Relaxed structures from a DFT study of these cases:
- trimethylaluminium adsorbed on bare Mo(110)
- the reaction AlMe3 → AlMe2* + Me* (AlMe3 = trimethylaluminium) on bare Mo(110)
- the reaction AlMe3 → C3H8Al* + H* (by C-H scission; AlMe3 = trimethylaluminium) on bare Mo(110)

They can include metastable forms and reference structures, such as a clean host or a free molecule. Learned potentials proposed many of the starting structures, and made any amorphous part.

A slab (AlC3H9Mo64), relaxed in r2SCAN+rVV10 with the first 32 atoms held:
77
Lattice="10.8912 0 0 -3.6304 10.2683 0 0 0 27.5" pbc="T T F"
Mo 0.908 1.284 6
Mo 3.63 1.284 6
Mo 6.353 1.284 6
Mo 9.076 1.284 6
Mo 0 3.851 6
Mo 2.723 3.851 6
Mo 5.446 3.851 6
Mo 8.168 3.851 6
Mo -0.908 6.418 6
Mo 1.815 6.418 6
Mo 4.538 6.418 6
Mo 7.261 6.418 6
Mo -1.815 8.985 6
Mo 0.908 8.985 6
Mo 3.63 8.985 6
Mo 6.353 8.985 6
Mo 0 0 8.223
Mo 2.723 0 8.223
Mo 5.446 0 8.223
Mo 8.168 0 8.223
Mo -0.908 2.567 8.223
Mo 1.815 2.567 8.223
Mo 4.538 2.567 8.223
Mo 7.261 2.567 8.223
Mo -1.815 5.134 8.223
Mo 0.908 5.134 8.223
Mo 3.63 5.134 8.223
Mo 6.353 5.134 8.223
Mo -2.723 7.701 8.223
Mo 0 7.701 8.223
Mo 2.723 7.701 8.223
Mo 5.446 7.701 8.223
Mo 3.619 1.257 10.418
Mo 6.355 1.277 10.449
Mo 0.005 3.85 10.449
Mo 5.433 3.86 10.446
Mo -0.903 6.424 10.447
Mo 7.27 6.43 10.445
Mo -1.806 8.986 10.438
Mo 0.908 8.982 10.446
Mo 3.626 8.985 10.449
Mo 0.904 1.287 10.461
Mo 9.066 1.289 10.456
Mo 2.721 3.846 10.451
Mo 8.158 3.849 10.463
Mo 1.841 6.404 10.465
Mo 4.554 6.411 10.472
Mo 6.356 8.985 10.463
Mo 4.513 2.519 12.522
Mo 5.457 0.002 12.598
Mo 8.174 0.019 12.586
Mo 10.881 0.016 12.581
Mo 1.816 2.557 12.598
Mo 7.247 2.601 12.643
Mo 9.977 2.57 12.599
Mo -1.738 5.086 12.579
Mo 0.905 5.128 12.573
Mo 6.419 5.182 12.634
Mo -0.023 7.695 12.582
Mo 2.73 7.723 12.566
Mo 5.429 7.746 12.618
Mo 8.168 7.674 12.604
Mo -0.901 10.265 12.565
Mo 3.631 5.12 12.782
C 6.708 6.915 14.313
Al 5.123 3.8 14.731
H 2.811 5.787 14.668
H 6.701 5.835 14.659
H 7.677 7.309 14.715
H 5.93 7.408 14.927
C 3.637 5.22 15.169
H 4.188 5.971 15.741
H 3.101 4.565 15.865
H 6.724 2.717 16.426
C 5.871 3.394 16.498
H 6.201 4.303 17.011
H 5.117 2.917 17.131

A slab (AlC3H9Mo64), relaxed in r2SCAN+rVV10 with the first 32 atoms held:
77
Lattice="10.8912 0 0 -3.6304 10.2683 0 0 0 27.5" pbc="T T F"
Mo 0.908 1.284 6
Mo 3.63 1.284 6
Mo 6.353 1.284 6
Mo 9.076 1.284 6
Mo 0 3.851 6
Mo 2.723 3.851 6
Mo 5.446 3.851 6
Mo 8.168 3.851 6
Mo -0.908 6.418 6
Mo 1.815 6.418 6
Mo 4.538 6.418 6
Mo 7.261 6.418 6
Mo -1.815 8.985 6
Mo 0.908 8.985 6
Mo 3.63 8.985 6
Mo 6.353 8.985 6
Mo 0 0 8.223
Mo 2.723 0 8.223
Mo 5.446 0 8.223
Mo 8.168 0 8.223
Mo -0.908 2.567 8.223
Mo 1.815 2.567 8.223
Mo 4.538 2.567 8.223
Mo 7.261 2.567 8.223
Mo -1.815 5.134 8.223
Mo 0.908 5.134 8.223
Mo 3.63 5.134 8.223
Mo 6.353 5.134 8.223
Mo -2.723 7.701 8.223
Mo 0 7.701 8.223
Mo 2.723 7.701 8.223
Mo 5.446 7.701 8.223
Mo 0.903 1.281 10.446
Mo 6.343 1.291 10.447
Mo 9.073 1.283 10.447
Mo 8.168 3.85 10.447
Mo -0.911 6.42 10.446
Mo 4.539 6.423 10.447
Mo 0.908 8.985 10.447
Mo 3.63 8.988 10.447
Mo 3.616 1.294 10.465
Mo 0.009 3.847 10.46
Mo 2.74 3.838 10.472
Mo 5.43 3.86 10.465
Mo 1.822 6.41 10.46
Mo 7.262 6.412 10.455
Mo -1.81 8.985 10.455
Mo 6.356 8.983 10.462
Mo 8.168 0 12.583
Mo 7.289 2.567 12.566
Mo 9.952 2.569 12.57
Mo -1.819 5.145 12.592
Mo 0.88 5.154 12.556
Mo 6.374 5.152 12.574
Mo -2.71 7.692 12.598
Mo -0.012 7.701 12.593
Mo 2.71 7.73 12.57
Mo 5.456 7.714 12.57
Mo -0.918 10.242 12.574
Mo 1.824 10.241 12.566
Mo 7.252 10.254 12.57
Mo 1.777 2.532 12.676
Mo 4.575 2.541 12.684
Mo 3.651 5.181 12.676
H 5.515 1.876 14.528
H 0.739 2.143 14.606
H 3.674 6.29 14.607
Al 3.192 3.519 14.785
C 4.797 2.383 15.231
C 1.456 2.661 15.292
C 3.422 5.441 15.292
H 4.424 1.55 15.834
H 5.459 3.013 15.834
H 0.846 3.422 15.785
H 2.5 5.764 15.784
H 1.705 1.869 16.006
H 4.25 5.469 16.008

A slab (AlC3H9Mo64), relaxed in r2SCAN+rVV10 with the first 32 atoms held:
77
Lattice="10.8912 0 0 -3.6304 10.2683 0 0 0 27.5" pbc="T T F"
Mo 0.908 1.284 6
Mo 3.63 1.284 6
Mo 6.353 1.284 6
Mo 9.076 1.284 6
Mo 0 3.851 6
Mo 2.723 3.851 6
Mo 5.446 3.851 6
Mo 8.168 3.851 6
Mo -0.908 6.418 6
Mo 1.815 6.418 6
Mo 4.538 6.418 6
Mo 7.261 6.418 6
Mo -1.815 8.985 6
Mo 0.908 8.985 6
Mo 3.63 8.985 6
Mo 6.353 8.985 6
Mo 0 0 8.223
Mo 2.723 0 8.223
Mo 5.446 0 8.223
Mo 8.168 0 8.223
Mo -0.908 2.567 8.223
Mo 1.815 2.567 8.223
Mo 4.538 2.567 8.223
Mo 7.261 2.567 8.223
Mo -1.815 5.134 8.223
Mo 0.908 5.134 8.223
Mo 3.63 5.134 8.223
Mo 6.353 5.134 8.223
Mo -2.723 7.701 8.223
Mo 0 7.701 8.223
Mo 2.723 7.701 8.223
Mo 5.446 7.701 8.223
Mo 0.911 1.286 10.449
Mo -0.001 3.848 10.446
Mo 2.716 3.837 10.428
Mo 1.804 6.414 10.444
Mo 4.537 6.411 10.44
Mo 3.616 9 10.443
Mo 6.373 8.995 10.43
Mo 3.642 1.275 10.468
Mo 6.352 1.287 10.458
Mo 9.077 1.293 10.455
Mo 5.447 3.838 10.457
Mo 8.166 3.865 10.46
Mo -0.916 6.424 10.469
Mo 7.267 6.415 10.464
Mo -1.812 8.997 10.451
Mo 0.909 8.969 10.452
Mo 2.698 0 12.586
Mo 5.467 0.016 12.635
Mo 7.261 2.527 12.615
Mo 1.823 2.571 12.564
Mo 4.528 2.59 12.627
Mo 9.959 2.562 12.589
Mo -1.786 5.106 12.613
Mo 3.63 5.103 12.574
Mo 0.906 5.153 12.586
Mo 0.022 7.71 12.581
Mo 2.731 7.718 12.638
Mo 5.427 7.755 12.561
Mo 4.578 10.225 12.583
Mo 7.263 10.235 12.581
Mo 6.318 5.205 12.694
Mo 8.142 7.67 12.652
C 5.761 1.726 14.345
C 7.984 5.951 14.372
H 5.704 0.68 14.741
H 6.739 2.11 14.733
Al 4.352 6.518 14.657
H 7.028 5.52 14.769
H 8.01 6.983 14.794
H 4.992 2.284 14.917
H 8.79 5.397 14.898
C 4.555 6.547 16.607
H 5.326 5.85 16.944
H 4.829 7.545 16.956
H 3.618 6.266 17.095

A slab (AlC3H9Mo64), relaxed in r2SCAN+rVV10 with the first 32 atoms held:
77
Lattice="10.8912 0 0 -3.6304 10.2683 0 0 0 27.5" pbc="T T F"
Mo 0.908 1.284 6
Mo 3.63 1.284 6
Mo 6.353 1.284 6
Mo 9.076 1.284 6
Mo 0 3.851 6
Mo 2.723 3.851 6
Mo 5.446 3.851 6
Mo 8.168 3.851 6
Mo -0.908 6.418 6
Mo 1.815 6.418 6
Mo 4.538 6.418 6
Mo 7.261 6.418 6
Mo -1.815 8.985 6
Mo 0.908 8.985 6
Mo 3.63 8.985 6
Mo 6.353 8.985 6
Mo 0 0 8.223
Mo 2.723 0 8.223
Mo 5.446 0 8.223
Mo 8.168 0 8.223
Mo -0.908 2.567 8.223
Mo 1.815 2.567 8.223
Mo 4.538 2.567 8.223
Mo 7.261 2.567 8.223
Mo -1.815 5.134 8.223
Mo 0.908 5.134 8.223
Mo 3.63 5.134 8.223
Mo 6.353 5.134 8.223
Mo -2.723 7.701 8.223
Mo 0 7.701 8.223
Mo 2.723 7.701 8.223
Mo 5.446 7.701 8.223
Mo 6.355 1.283 10.447
Mo 9.072 1.288 10.447
Mo 2.716 3.85 10.448
Mo -0.005 3.852 10.447
Mo 8.16 3.858 10.447
Mo -0.906 6.417 10.447
Mo 0.907 8.985 10.447
Mo 6.351 8.991 10.448
Mo 0.909 1.282 10.463
Mo 3.636 1.281 10.458
Mo 5.432 3.856 10.46
Mo 1.825 6.415 10.459
Mo 4.554 6.407 10.472
Mo 7.25 6.426 10.46
Mo -1.812 8.98 10.458
Mo 3.638 8.977 10.459
Mo 0.008 0.013 12.572
Mo 8.156 0.034 12.572
Mo 4.533 2.536 12.565
Mo 7.273 2.544 12.578
Mo -0.908 2.567 12.585
Mo 1.803 2.553 12.571
Mo -1.789 5.131 12.578
Mo 0.872 5.136 12.572
Mo -2.696 7.714 12.565
Mo 0.004 7.709 12.595
Mo 2.702 7.717 12.564
Mo -0.898 10.261 12.597
Mo 1.809 10.263 12.595
Mo 3.586 5.101 12.67
Mo 6.403 5.098 12.667
Mo 5.464 7.756 12.67
H 2.649 4.64 14.676
Al 5.05 6.058 14.726
H 5.587 8.795 14.679
C 6.718 4.875 15.143
H 6.703 3.785 15.202
H 7.747 5.237 15.19
C 3.404 5.119 15.344
C 5.384 7.924 15.346
H 2.821 5.842 15.922
H 4.506 8.232 15.921
H 3.717 4.294 15.992
H 6.264 7.902 15.997
H 6.313 5.177 16.135

A slab (AlC3H9Mo64), relaxed in r2SCAN+rVV10 with the first 32 atoms held:
77
Lattice="10.8912 0 0 -3.6304 10.2683 0 0 0 27.5" pbc="T T F"
Mo 0.908 1.284 6
Mo 3.63 1.284 6
Mo 6.353 1.284 6
Mo 9.076 1.284 6
Mo 0 3.851 6
Mo 2.723 3.851 6
Mo 5.446 3.851 6
Mo 8.168 3.851 6
Mo -0.908 6.418 6
Mo 1.815 6.418 6
Mo 4.538 6.418 6
Mo 7.261 6.418 6
Mo -1.815 8.985 6
Mo 0.908 8.985 6
Mo 3.63 8.985 6
Mo 6.353 8.985 6
Mo 0 0 8.223
Mo 2.723 0 8.223
Mo 5.446 0 8.223
Mo 8.168 0 8.223
Mo -0.908 2.567 8.223
Mo 1.815 2.567 8.223
Mo 4.538 2.567 8.223
Mo 7.261 2.567 8.223
Mo -1.815 5.134 8.223
Mo 0.908 5.134 8.223
Mo 3.63 5.134 8.223
Mo 6.353 5.134 8.223
Mo -2.723 7.701 8.223
Mo 0 7.701 8.223
Mo 2.723 7.701 8.223
Mo 5.446 7.701 8.223
Mo 3.631 1.284 10.447
Mo 6.353 1.287 10.447
Mo -0.005 3.848 10.447
Mo 5.435 3.858 10.448
Mo 8.164 3.85 10.447
Mo 7.261 6.417 10.447
Mo -1.818 8.987 10.446
Mo 3.631 8.99 10.447
Mo 0.913 1.284 10.455
Mo 9.079 1.281 10.462
Mo 2.709 3.861 10.466
Mo -0.898 6.414 10.46
Mo 1.833 6.405 10.472
Mo 4.523 6.427 10.466
Mo 0.914 8.977 10.46
Mo 6.354 8.979 10.455
Mo 2.711 0 12.592
Mo 5.433 0.03 12.57
Mo 8.179 0.012 12.57
Mo 1.806 2.541 12.575
Mo 4.547 2.54 12.567
Mo 7.26 2.567 12.583
Mo 9.975 2.552 12.57
Mo 6.381 5.134 12.566
Mo 9.044 5.136 12.57
Mo -0.028 7.721 12.556
Mo 5.467 7.718 12.575
Mo 8.163 7.712 12.592
Mo -3.618 10.26 12.598
Mo 0.87 5.098 12.676
Mo 3.668 5.107 12.686
Mo 2.743 7.749 12.675
H 4.605 4.441 14.533
H -0.157 4.686 14.607
H 2.766 8.857 14.607
Al 2.282 6.088 14.784
C 3.885 4.949 15.233
C 0.542 5.234 15.288
C 2.513 8.009 15.293
H 3.508 4.115 15.833
H 4.544 5.577 15.839
H -0.083 5.997 15.758
H 1.593 8.333 15.785
H 0.795 4.461 16.023
H 3.343 8.035 16.007

A slab (AlC3H9Mo64), relaxed in r2SCAN+rVV10 with the first 32 atoms held:
77
Lattice="10.8912 0 0 -3.6304 10.2683 0 0 0 27.5" pbc="T T F"
Mo 0.908 1.284 6
Mo 3.63 1.284 6
Mo 6.353 1.284 6
Mo 9.076 1.284 6
Mo 0 3.851 6
Mo 2.723 3.851 6
Mo 5.446 3.851 6
Mo 8.168 3.851 6
Mo -0.908 6.418 6
Mo 1.815 6.418 6
Mo 4.538 6.418 6
Mo 7.261 6.418 6
Mo -1.815 8.985 6
Mo 0.908 8.985 6
Mo 3.63 8.985 6
Mo 6.353 8.985 6
Mo 0 0 8.223
Mo 2.723 0 8.223
Mo 5.446 0 8.223
Mo 8.168 0 8.223
Mo -0.908 2.567 8.223
Mo 1.815 2.567 8.223
Mo 4.538 2.567 8.223
Mo 7.261 2.567 8.223
Mo -1.815 5.134 8.223
Mo 0.908 5.134 8.223
Mo 3.63 5.134 8.223
Mo 6.353 5.134 8.223
Mo -2.723 7.701 8.223
Mo 0 7.701 8.223
Mo 2.723 7.701 8.223
Mo 5.446 7.701 8.223
Mo 3.623 1.263 10.419
Mo 5.425 3.863 10.447
Mo 7.273 6.433 10.42
Mo -1.814 8.987 10.446
Mo 0.912 8.98 10.446
Mo 0.897 1.29 10.465
Mo 6.358 1.281 10.452
Mo 9.055 1.283 10.453
Mo 8.172 3.842 10.455
Mo 0 3.852 10.46
Mo 2.711 3.852 10.465
Mo -0.9 6.419 10.45
Mo 1.839 6.413 10.464
Mo 4.54 6.422 10.455
Mo 3.629 8.986 10.463
Mo 6.35 8.987 10.46
Mo 4.507 2.514 12.532
Mo 6.386 5.17 12.543
Mo 2.723 0.004 12.567
Mo 5.447 0.005 12.596
Mo 8.174 0.023 12.591
Mo 1.835 2.539 12.624
Mo -0.919 2.602 12.634
Mo 7.267 2.592 12.641
Mo 0.857 5.11 12.607
Mo 9.016 5.172 12.591
Mo -0.001 7.679 12.589
Mo 2.715 7.714 12.573
Mo 5.443 7.722 12.591
Mo 8.163 7.696 12.575
Mo -3.618 10.261 12.584
Mo 3.666 5.138 12.787
C 0.601 3.425 14.336
Al 5.244 3.938 14.722
H 0.645 4.471 14.729
H 2.848 5.815 14.675
H -0.355 3.022 14.754
H 1.398 2.877 14.885
C 3.637 5.205 15.184
H 3.075 4.524 15.832
H 4.176 5.928 15.801
H 6.799 2.765 16.401
C 5.935 3.428 16.483
H 6.24 4.315 17.046
H 5.169 2.909 17.067

A slab (AlC3H9Mo64), relaxed in r2SCAN+rVV10 with the first 32 atoms held:
77
Lattice="10.8912 0 0 -3.6304 10.2683 0 0 0 27.5" pbc="T T F"
Mo 0.908 1.284 6
Mo 3.63 1.284 6
Mo 6.353 1.284 6
Mo 9.076 1.284 6
Mo 0 3.851 6
Mo 2.723 3.851 6
Mo 5.446 3.851 6
Mo 8.168 3.851 6
Mo -0.908 6.418 6
Mo 1.815 6.418 6
Mo 4.538 6.418 6
Mo 7.261 6.418 6
Mo -1.815 8.985 6
Mo 0.908 8.985 6
Mo 3.63 8.985 6
Mo 6.353 8.985 6
Mo 0 0 8.223
Mo 2.723 0 8.223
Mo 5.446 0 8.223
Mo 8.168 0 8.223
Mo -0.908 2.567 8.223
Mo 1.815 2.567 8.223
Mo 4.538 2.567 8.223
Mo 7.261 2.567 8.223
Mo -1.815 5.134 8.223
Mo 0.908 5.134 8.223
Mo 3.63 5.134 8.223
Mo 6.353 5.134 8.223
Mo -2.723 7.701 8.223
Mo 0 7.701 8.223
Mo 2.723 7.701 8.223
Mo 5.446 7.701 8.223
Mo -0.009 3.848 10.446
Mo 5.471 3.871 10.411
Mo -1.824 8.967 10.439
Mo 0.916 1.283 10.469
Mo 3.634 1.268 10.453
Mo 6.351 1.291 10.465
Mo 9.075 1.284 10.46
Mo 2.731 3.846 10.451
Mo 8.175 3.85 10.45
Mo -0.908 6.422 10.46
Mo 1.814 6.413 10.452
Mo 4.541 6.413 10.451
Mo 7.264 6.418 10.457
Mo 0.9 8.988 10.462
Mo 3.617 8.998 10.451
Mo 6.357 8.984 10.453
Mo -0.001 0.008 12.591
Mo 2.727 0.025 12.628
Mo 1.799 2.582 12.635
Mo 4.525 2.56 12.58
Mo 7.235 2.56 12.617
Mo 9.976 2.561 12.592
Mo -1.809 5.125 12.585
Mo 0.909 5.121 12.605
Mo 3.648 5.122 12.593
Mo 6.342 5.115 12.58
Mo -2.723 7.713 12.6
Mo -0.05 7.742 12.571
Mo 2.714 7.669 12.582
Mo 5.472 7.686 12.581
Mo 4.551 10.26 12.574
Mo 1.893 10.181 12.748
H 2.354 6.025 13.71
C 3.203 1.769 14.211
H 3.083 0.734 14.647
H 2.069 9.083 14.631
Al 5.275 1.739 14.937
H 2.605 2.411 14.89
C 1.936 10.011 15.237
H 2.849 10.066 15.838
H 1.098 9.747 15.892
C 5.671 2.685 16.601
H 5.344 3.726 16.551
H 6.746 2.689 16.802
H 5.18 2.214 17.458
